Relaxed structures: F-43m BN(110) on P63mc CdSe(11-20)

6 cells of BN(110) on 1 of CdSe(11-20), with [001] along [0001]; the film is strained by −2.1% and −2.4% in the plane and +0.6% along its normal. The learned potential PET-MAD placed the film on the substrate, for up to three pairs of terminations. DFT then relaxed up to 6 Å on each side of the interface, with the rest of the substrate held and the rest of the film rigid, and the same atoms of each slab alone.

The strained slab of F-43m BN(110) alone (66 B and 66 N atoms), relaxed in r2SCAN+rVV10:
132
Lattice="7.0487 0 0 0 7.4971 0 0 0 25.92" pbc="T T F"
N 2.387 1.245 6.523
N 5.913 1.245 6.521
N 2.387 3.746 6.522
N 5.914 3.742 6.522
N 2.386 6.243 6.522
N 5.911 6.242 6.524
B 1.717 2.495 6.742
B 5.243 2.494 6.743
B 1.714 4.994 6.741
B 5.244 4.991 6.743
B 1.717 7.493 6.743
B 5.241 7.493 6.744
B 3.311 1.247 7.777
B 6.83 1.242 7.78
N 0.649 2.49 7.804
N 4.175 2.497 7.804
B 3.309 3.746 7.778
B 6.834 3.74 7.777
N 0.645 4.993 7.803
N 4.175 4.995 7.803
B 3.307 6.242 7.779
B 6.831 6.243 7.78
N 0.647 7.491 7.801
N 4.171 7.492 7.804
N 2.426 1.243 9.108
N 5.946 1.242 9.113
B 1.543 2.492 9.123
B 5.068 2.494 9.122
N 2.425 3.741 9.111
N 5.949 3.743 9.108
B 1.543 4.991 9.121
B 5.067 4.992 9.122
N 2.422 6.242 9.111
N 5.947 6.241 9.111
B 1.541 7.492 9.12
B 5.066 7.49 9.121
B 3.296 1.244 10.39
B 6.82 1.244 10.39
N 0.657 2.494 10.39
N 4.181 2.494 10.39
B 3.296 3.743 10.39
B 6.82 3.743 10.39
N 0.657 4.993 10.39
N 4.181 4.993 10.39
B 3.296 6.242 10.39
B 6.82 6.242 10.39
N 0.657 7.492 10.39
N 4.181 7.492 10.39
N 2.419 1.244 11.675
N 5.943 1.244 11.675
B 1.533 2.494 11.674
B 5.058 2.494 11.674
N 2.419 3.743 11.675
N 5.943 3.743 11.675
B 1.533 4.993 11.674
B 5.058 4.993 11.674
N 2.419 6.242 11.675
N 5.943 6.242 11.675
B 1.533 7.492 11.674
B 5.058 7.492 11.674
B 3.296 1.244 12.959
B 6.82 1.244 12.959
N 0.657 2.494 12.959
N 4.181 2.494 12.959
B 3.296 3.743 12.959
B 6.82 3.743 12.959
N 0.657 4.993 12.959
N 4.181 4.993 12.959
B 3.296 6.242 12.959
B 6.82 6.242 12.959
N 0.657 7.492 12.959
N 4.181 7.492 12.959
N 2.419 1.244 14.243
N 5.943 1.244 14.243
B 1.533 2.494 14.243
B 5.058 2.494 14.243
N 2.419 3.743 14.243
N 5.943 3.743 14.243
B 1.533 4.993 14.243
B 5.058 4.993 14.243
N 2.419 6.242 14.243
N 5.943 6.242 14.243
B 1.533 7.492 14.243
B 5.058 7.492 14.243
B 3.296 1.244 15.527
B 6.82 1.244 15.527
N 0.657 2.494 15.527
N 4.181 2.494 15.527
B 3.296 3.743 15.527
B 6.82 3.743 15.527
N 0.657 4.993 15.527
N 4.181 4.993 15.527
B 3.296 6.242 15.527
B 6.82 6.242 15.527
N 0.657 7.492 15.527
N 4.181 7.492 15.527
N 2.421 1.245 16.807
N 5.945 1.245 16.807
B 1.536 2.494 16.788
B 5.061 2.494 16.788
N 2.421 3.744 16.807
N 5.945 3.744 16.807
B 1.536 4.994 16.788
B 5.061 4.994 16.788
N 2.421 6.243 16.807
N 5.945 6.243 16.807
B 1.536 7.492 16.788
B 5.061 7.492 16.788
B 3.3 1.246 18.13
B 6.824 1.246 18.13
N 0.643 2.495 18.11
N 4.167 2.495 18.11
B 3.3 3.745 18.13
B 6.824 3.745 18.13
N 0.643 4.994 18.11
N 4.167 4.994 18.11
B 3.3 6.244 18.13
B 6.824 6.244 18.13
N 0.643 7.493 18.11
N 4.167 7.493 18.11
B 1.722 2.495 19.161
B 5.246 2.495 19.161
B 1.722 4.994 19.161
B 5.246 4.994 19.161
B 1.722 7.493 19.161
B 5.246 7.493 19.161
N 2.383 1.246 19.395
N 5.907 1.246 19.395
N 2.383 3.745 19.395
N 5.907 3.745 19.395
N 2.383 6.244 19.395
N 5.907 6.244 19.395
